Relaxed point defects in ZnS (P63mc)

Each is one defect in a periodic cell, named by the atoms that it adds and removes. Nearby atoms may have rearranged, and its site needn't be the most stable one. Unless it was free, the lattice is the bulk crystal's, which may come from another functional.

One Zn vacancy (S36Zn35, net moment 1.2 μB), relaxed in r2SCAN:
71
Lattice="-11.4193 0 0 5.7096 -9.8894 0 0 0 12.4896" pbc="T T T"
Zn 0 -4.395 0.006
S -5.71 -7.692 2.266
S -1.908 -7.697 2.34
S 1.908 -7.697 2.34
S -7.606 -4.397 2.34
S -3.813 -4.397 2.34
S 0 -4.395 2.342
S -9.514 -1.092 2.34
S -5.71 -1.099 2.337
S -1.905 -1.092 2.34
Zn -3.869 -8.755 3.1
Zn 0 -8.787 3.12
Zn 3.869 -8.755 3.1
Zn -5.71 -5.566 3.1
Zn -1.911 -5.499 3.113
Zn 1.911 -5.499 3.113
Zn -7.616 -2.2 3.12
Zn -3.803 -2.2 3.12
Zn 0 -2.189 3.113
S -3.809 -8.789 5.457
S 0 -8.79 5.463
S 3.809 -8.789 5.457
S -5.71 -5.497 5.457
S -1.904 -5.494 5.458
S 1.904 -5.494 5.458
S -7.613 -2.198 5.463
S -3.806 -2.198 5.463
S 0 -2.197 5.458
Zn -1.909 -7.693 6.245
Zn 1.909 -7.693 6.245
Zn -7.609 -4.4 6.245
Zn -3.81 -4.4 6.245
Zn 0 -4.395 6.244
Zn -9.518 -1.093 6.245
Zn -5.71 -1.099 6.249
Zn -1.901 -1.093 6.245
Zn -5.71 -7.692 6.254
S -5.71 -7.692 8.586
S -1.908 -7.693 8.586
S 1.908 -7.693 8.586
S -7.609 -4.398 8.586
S -3.81 -4.398 8.586
S 0 -4.395 8.585
S -9.517 -1.094 8.586
S -5.71 -1.099 8.59
S -1.902 -1.094 8.586
Zn -3.811 -8.788 9.422
Zn 0 -8.786 9.375
Zn 3.811 -8.788 9.422
Zn -5.71 -5.5 9.422
Zn -1.905 -5.495 9.377
Zn 1.905 -5.495 9.377
Zn -7.617 -2.2 9.375
Zn -3.803 -2.2 9.375
Zn 0 -2.196 9.377
S -3.822 -8.782 11.712
S 0 -8.784 11.714
S 3.822 -8.782 11.712
S -5.71 -5.512 11.712
S -1.904 -5.494 11.712
S 1.904 -5.494 11.712
S -7.619 -2.201 11.714
S -3.801 -2.201 11.714
S 0 -2.197 11.712
Zn -1.95 -7.706 12.487
Zn 1.95 -7.706 12.487
Zn -7.577 -4.428 12.487
Zn -3.842 -4.428 12.487
Zn -9.527 -1.052 12.487
Zn -5.71 -1.099 12.485
Zn -1.892 -1.052 12.487
